Relaxed structures: Pbcn W2C(010) on P21/c Pt5Se4(10-2)

3 cells of W2C(010) on 1 of Pt5Se4(10-2), with [100] along [010]; the film is strained by −0.4% and −1.5% in the plane and +1.1% along its normal. The learned potential PET-MAD placed the film on the substrate, for up to three pairs of terminations. DFT then relaxed up to 6 Å on each side of the interface, with the rest of the substrate held and the rest of the film rigid, and the same atoms of each slab alone.

The interface (24 C, 30 Pt, 24 Se and 48 W atoms), relaxed in r2SCAN+rVV10:
126
Lattice="4.6365 0 0 0 15.523 0 0 0 38.4" pbc="T T F"
Se 1.597 6.617 6.59
Se 0.719 14.374 6.586
Pt 3.965 12.371 6.945
Pt 2.992 4.614 6.95
Se 0.108 2.904 7.094
Se 2.209 10.665 7.09
Pt 3.988 0.528 7.772
Pt 2.97 8.295 7.776
Pt 4.55 6.183 8.331
Pt 2.406 13.94 8.326
Pt 1.43 4.025 8.918
Pt 0.891 11.787 8.916
Se 2.516 1.717 9.291
Se 4.44 9.482 9.294
Pt 1.461 7.732 9.828
Pt 0.861 15.492 9.826
Se 2.834 5.716 10.056
Se 4.119 13.476 10.054
Se 0.598 3.505 11.226
Se 1.718 11.267 11.227
Pt 3.855 1.51 11.404
Pt 3.101 9.271 11.406
Se 0.176 7.547 11.891
Se 2.142 15.308 11.891
Pt 3.881 5.192 12.366
Pt 3.074 12.954 12.366
Pt 2.318 3.083 12.94
Pt 0 10.845 12.94
Pt 0.756 0.974 13.514
Pt 1.563 8.736 13.514
Se 2.495 6.381 13.988
Se 4.46 14.143 13.988
Pt 0.771 4.658 14.466
Pt 1.543 12.419 14.469
Se 4.014 2.673 14.649
Se 2.938 10.44 14.634
Se 0.479 8.194 15.736
Se 1.829 0.442 15.815
Pt 3.789 6.154 16.033
Pt 3.164 13.916 16.071
Se 2.037 4.48 16.65
Se 0.278 12.229 16.657
Pt 3.065 2.192 17.014
Pt 3.838 9.916 16.981
Pt 0.107 0.045 17.426
Pt 2.21 7.796 17.369
Pt 0.646 5.751 18.224
Pt 1.687 13.433 18.266
Se 2.794 10.969 18.948
Pt 0.923 9.395 19.017
Pt 1.399 1.672 19.07
Se 4.223 3.503 19.091
Se 3.849 7.577 19.098
Se 3.051 15.294 19.163
C 1.063 12.192 20.919
C 1.283 6.867 20.96
C 1.234 1.743 21.062
W 2.541 3.307 21.12
W 0.076 5.296 21.058
W 2.409 8.498 21.146
W 4.529 10.586 21.105
W 2.326 13.715 21.129
W 4.569 0.192 21.193
C 1.247 4.325 22.419
C 1.139 9.551 22.411
W 2.475 6.008 22.483
W 0.024 7.788 22.523
W 2.33 11.268 22.523
W 4.551 13.028 22.516
C 1.181 14.701 22.471
W 2.4 0.879 22.62
W 0.024 2.643 22.593
W 2.314 8.681 24.045
W 0.065 0.018 24.09
C 3.531 1.769 24.126
W 2.34 3.504 24.072
W 0.114 5.197 24.072
C 3.526 6.932 24.063
W 0.049 10.383 24.059
C 3.481 12.116 24.074
W 2.284 13.849 24.108
W 2.332 0.903 25.616
W 0.07 2.642 25.613
C 3.52 4.367 25.564
W 2.336 6.082 25.579
W 0.069 7.803 25.575
C 3.506 9.522 25.562
W 2.308 11.242 25.585
W 0.045 12.966 25.593
C 3.509 14.691 25.578
W 4.635 0.042 27.138
C 1.194 1.767 27.146
W 2.392 3.489 27.14
W 4.635 5.216 27.138
C 1.194 6.941 27.146
W 2.392 8.663 27.14
W 4.635 10.39 27.138
C 1.194 12.115 27.146
W 2.392 13.838 27.14
W 2.39 0.917 28.633
W 4.633 2.614 28.633
C 1.195 4.352 28.636
W 2.39 6.091 28.633
W 4.633 7.788 28.633
C 1.195 9.526 28.636
W 2.39 11.265 28.633
W 4.633 12.963 28.633
C 1.195 14.7 28.636
W 0.117 0.062 30.231
C 3.511 1.763 30.233
W 2.268 3.465 30.235
W 0.117 5.236 30.231
C 3.511 6.938 30.233
W 2.268 8.639 30.235
W 0.117 10.411 30.231
C 3.511 12.112 30.233
W 2.268 13.814 30.235
W 2.27 0.748 31.483
W 0.11 2.781 31.486
W 2.27 5.923 31.483
W 0.11 7.956 31.486
W 2.27 11.097 31.483
W 0.11 13.13 31.486
C 3.514 4.356 31.835
C 3.514 9.53 31.835
C 3.514 14.704 31.835

The slab of P21/c Pt5Se4(10-2) alone (30 Pt and 24 Se atoms), relaxed in r2SCAN+rVV10:
54
Lattice="4.6365 0 0 0 15.523 0 0 0 25.92" pbc="T T F"
Se 1.597 6.617 6.612
Se 0.719 14.374 6.608
Pt 2.992 4.614 6.972
Pt 3.965 12.371 6.967
Se 0.108 2.904 7.117
Se 2.209 10.665 7.112
Pt 3.988 0.528 7.795
Pt 2.97 8.295 7.798
Pt 2.406 13.94 8.349
Pt 4.55 6.183 8.354
Pt 1.43 4.025 8.94
Pt 0.891 11.787 8.939
Se 2.516 1.717 9.313
Se 4.44 9.482 9.316
Pt 1.461 7.732 9.85
Pt 0.861 15.492 9.849
Se 2.834 5.716 10.079
Se 4.119 13.476 10.076
Se 0.598 3.505 11.249
Se 1.718 11.267 11.249
Pt 3.855 1.51 11.427
Pt 3.101 9.271 11.429
Se 0.176 7.547 11.913
Se 2.142 15.308 11.913
Pt 3.881 5.192 12.388
Pt 3.074 12.954 12.388
Pt 2.318 3.083 12.962
Pt 0 10.845 12.962
Pt 0.756 0.974 13.536
Pt 1.563 8.736 13.536
Se 2.495 6.381 14.011
Se 4.46 14.143 14.011
Pt 0.775 4.661 14.498
Pt 1.543 12.422 14.498
Se 4.028 2.667 14.667
Se 2.926 10.429 14.667
Se 1.803 0.463 15.821
Se 0.515 8.224 15.821
Pt 3.773 6.196 16.058
Pt 3.181 13.958 16.058
Se 2.12 4.454 16.601
Se 0.198 12.216 16.601
Pt 3.204 2.135 16.969
Pt 3.751 9.897 16.969
Pt 2.194 7.753 17.525
Pt 0.124 15.514 17.525
Pt 0.657 5.644 18.121
Pt 1.661 13.405 18.121
Se 4.549 3.233 18.792
Se 2.404 10.994 18.791
Pt 1.663 1.533 18.96
Pt 0.654 9.294 18.96
Se 3.877 7.311 19.268
Se 3.077 15.073 19.268

The strained slab of Pbcn W2C(010) alone (24 C and 48 W atoms), relaxed in r2SCAN+rVV10:
72
Lattice="4.6365 0 0 0 15.523 0 0 0 24" pbc="T T F"
C 1.192 1.795 6.544
C 1.192 6.97 6.544
C 1.192 12.144 6.544
W 4.584 0.221 6.882
W 2.437 3.369 6.882
W 4.584 5.396 6.882
W 2.437 8.543 6.882
W 4.584 10.57 6.882
W 2.437 13.718 6.882
W 2.426 0.913 8.112
W 4.595 2.677 8.112
C 1.192 4.382 8.11
W 2.426 6.088 8.112
W 4.595 7.851 8.112
C 1.192 9.557 8.11
W 2.426 11.262 8.112
W 4.595 13.026 8.112
C 1.192 14.731 8.11
W 0.089 0.048 9.732
C 3.51 1.795 9.7
W 2.295 3.543 9.732
W 0.089 5.222 9.733
C 3.51 6.97 9.7
W 2.295 8.717 9.732
W 0.089 10.396 9.732
C 3.51 12.144 9.7
W 2.295 13.891 9.732
W 2.327 0.943 11.236
W 0.057 2.648 11.236
C 3.51 4.382 11.208
W 2.327 6.117 11.236
W 0.057 7.822 11.236
C 3.51 9.557 11.208
W 2.327 11.291 11.236
W 0.057 12.997 11.236
C 3.51 14.731 11.208
W 4.633 0.071 12.777
C 1.192 1.796 12.785
W 2.39 3.518 12.779
W 4.633 5.246 12.777
C 1.192 6.971 12.785
W 2.39 8.693 12.779
W 4.633 10.42 12.777
C 1.192 12.145 12.785
W 2.39 13.867 12.779
W 2.388 0.946 14.272
W 4.631 2.643 14.272
C 1.193 4.381 14.275
W 2.388 6.121 14.272
W 4.631 7.818 14.272
C 1.193 9.556 14.275
W 2.388 11.295 14.272
W 4.631 12.992 14.272
C 1.193 14.73 14.275
W 0.115 0.092 15.871
C 3.509 1.793 15.872
W 2.266 3.495 15.875
W 0.115 5.266 15.871
C 3.509 6.967 15.872
W 2.266 8.669 15.875
W 0.115 10.44 15.871
C 3.509 12.141 15.872
W 2.266 13.843 15.875
W 2.268 0.778 17.122
W 0.107 2.811 17.125
W 2.268 5.952 17.122
W 0.107 7.985 17.125
W 2.268 11.127 17.122
W 0.107 13.16 17.125
C 3.512 4.385 17.474
C 3.512 9.56 17.474
C 3.512 14.734 17.474

The interface (24 C, 30 Pt, 24 Se and 48 W atoms), relaxed in r2SCAN+rVV10:
126
Lattice="4.6365 0 0 0 15.523 0 0 0 38.4" pbc="T T F"
Se 1.597 6.617 6.558
Se 0.719 14.374 6.554
Pt 2.992 4.614 6.918
Pt 3.965 12.371 6.913
Se 0.108 2.904 7.062
Se 2.209 10.665 7.058
Pt 3.988 0.528 7.74
Pt 2.97 8.295 7.744
Pt 4.55 6.183 8.299
Pt 2.406 13.94 8.294
Pt 1.43 4.025 8.886
Pt 0.891 11.787 8.885
Se 2.516 1.717 9.259
Se 4.44 9.482 9.262
Pt 1.461 7.732 9.796
Pt 0.861 15.492 9.794
Se 2.834 5.716 10.024
Se 4.119 13.476 10.022
Se 0.598 3.505 11.194
Se 1.718 11.267 11.195
Pt 3.855 1.51 11.372
Pt 3.101 9.271 11.374
Se 0.176 7.547 11.859
Se 2.142 15.308 11.859
Pt 3.881 5.192 12.334
Pt 3.074 12.954 12.334
Pt 2.318 3.083 12.908
Pt 0 10.845 12.908
Pt 0.756 0.974 13.482
Pt 1.563 8.736 13.482
Se 2.495 6.381 13.956
Se 4.46 14.143 13.956
Pt 0.778 4.66 14.439
Pt 1.545 12.418 14.431
Se 4.019 2.68 14.596
Se 2.941 10.433 14.613
Se 1.82 0.426 15.726
Se 0.492 8.194 15.781
Pt 3.789 6.152 16.049
Pt 3.148 13.911 16.003
Se 2.041 4.471 16.645
Se 0.271 12.226 16.605
Pt 3.151 2.135 16.941
Pt 3.9 9.939 16.963
Pt 2.212 7.82 17.385
Pt 0.092 15.52 17.362
Pt 0.649 5.731 18.249
Pt 1.649 13.469 18.193
Pt 1.468 1.595 18.948
Se 4.173 3.159 18.944
Pt 0.915 9.432 19.045
Se 2.769 11.253 19.1
Se 3.14 15.26 19.146
Se 3.87 7.573 19.167
C 1.26 4.393 20.963
C 1.081 9.501 21.048
W 2.05 12.962 20.991
C 1.052 14.667 21.016
W 0.08 0.865 21.084
W 2.256 2.696 21.07
W 0.156 6.026 21.057
W 2.186 7.807 21.131
W 4.619 11.216 21.065
C 3.458 1.763 22.511
C 3.498 6.928 22.5
C 3.359 12.12 22.458
W 2.223 0.059 22.595
W 0.046 3.485 22.586
W 2.317 5.246 22.608
W 2.219 10.392 22.628
W 4.569 13.801 22.575
W 4.609 8.66 22.655
W 4.606 11.255 24.038
W 2.213 12.982 24.036
W 4.63 0.89 24.052
W 2.267 2.633 24.059
C 3.473 4.342 24.086
W 0.018 6.071 24.061
W 2.246 7.802 24.056
C 3.415 9.536 24.112
C 3.417 14.699 24.082
W 2.3 0.057 25.618
C 1.125 1.764 25.627
W 4.583 3.469 25.62
W 2.318 5.227 25.619
C 1.129 6.941 25.638
W 4.569 8.65 25.623
W 2.292 10.418 25.624
C 1.1 12.118 25.626
W 4.56 13.829 25.614
W 4.561 0.9 27.14
W 2.31 2.633 27.141
C 1.118 4.355 27.117
W 4.561 6.074 27.14
W 2.31 7.807 27.141
C 1.118 9.529 27.117
W 4.561 11.249 27.14
W 2.31 12.982 27.141
C 1.118 14.703 27.117
W 2.249 0.047 28.667
C 3.436 1.769 28.681
W 4.623 3.49 28.668
W 2.249 5.221 28.667
C 3.436 6.943 28.681
W 4.623 8.664 28.668
W 2.249 10.396 28.667
C 3.436 12.118 28.681
W 4.623 13.838 28.668
W 4.617 0.89 30.197
W 2.255 2.641 30.2
C 3.435 4.354 30.205
W 4.617 6.064 30.197
W 2.255 7.815 30.2
C 3.435 9.529 30.205
W 4.617 11.238 30.197
W 2.255 12.989 30.2
C 3.435 14.703 30.205
W 2.1 0.066 31.575
W 0.131 3.465 31.576
W 2.1 5.24 31.575
W 0.131 8.639 31.576
W 2.1 10.414 31.575
W 0.131 13.814 31.576
C 1.117 1.766 31.857
C 1.117 6.941 31.857
C 1.117 12.115 31.857

The strained slab of Pbcn W2C(010) alone (24 C and 48 W atoms), relaxed in r2SCAN+rVV10:
72
Lattice="4.6365 0 0 0 15.523 0 0 0 24" pbc="T T F"
C 1.131 4.371 6.469
C 1.131 9.546 6.469
C 1.131 14.72 6.469
W 0.184 0.919 6.764
W 2.079 2.65 6.764
W 0.184 6.093 6.764
W 2.079 7.825 6.764
W 0.184 11.268 6.764
W 2.079 12.999 6.764
C 3.45 1.785 8.116
C 3.45 6.959 8.116
C 3.45 12.133 8.116
W 2.241 0.086 8.211
W 0.023 3.484 8.212
W 2.241 5.26 8.211
W 0.022 8.658 8.212
W 2.241 10.434 8.211
W 0.022 13.832 8.212
W 0.002 0.911 9.68
W 2.261 2.658 9.68
C 3.45 4.372 9.688
W 0.002 6.086 9.68
W 2.261 7.832 9.68
C 3.45 9.546 9.688
W 0.002 11.26 9.68
W 2.261 13.007 9.68
C 3.45 14.72 9.688
W 2.317 0.072 11.238
W 4.584 3.498 11.238
W 2.317 5.247 11.238
W 4.584 8.672 11.238
W 2.317 10.421 11.238
W 4.584 13.847 11.238
C 1.132 1.785 11.253
C 1.132 6.959 11.253
C 1.132 12.133 11.253
C 1.132 4.373 12.74
C 1.132 9.547 12.74
C 1.132 14.721 12.74
W 4.575 0.918 12.764
W 2.324 2.651 12.764
W 4.575 6.092 12.764
W 2.324 7.825 12.764
W 4.575 11.267 12.764
W 2.324 13 12.764
W 2.263 0.065 14.29
C 3.45 1.787 14.304
W 0 3.508 14.291
W 2.263 5.239 14.29
C 3.45 6.962 14.304
W 0 8.682 14.291
W 2.263 10.414 14.29
C 3.45 12.136 14.304
W 0 13.856 14.291
W 4.631 0.908 15.82
W 2.269 2.659 15.823
C 3.449 4.372 15.828
W 4.631 6.082 15.82
W 2.269 7.833 15.823
C 3.449 9.547 15.828
W 4.631 11.256 15.82
W 2.269 13.008 15.823
C 3.449 14.721 15.828
W 2.114 0.084 17.198
W 0.145 3.483 17.199
W 2.114 5.258 17.198
W 0.145 8.657 17.199
W 2.114 10.432 17.198
W 0.145 13.832 17.199
C 1.131 1.784 17.48
C 1.131 6.959 17.48
C 1.131 12.133 17.48
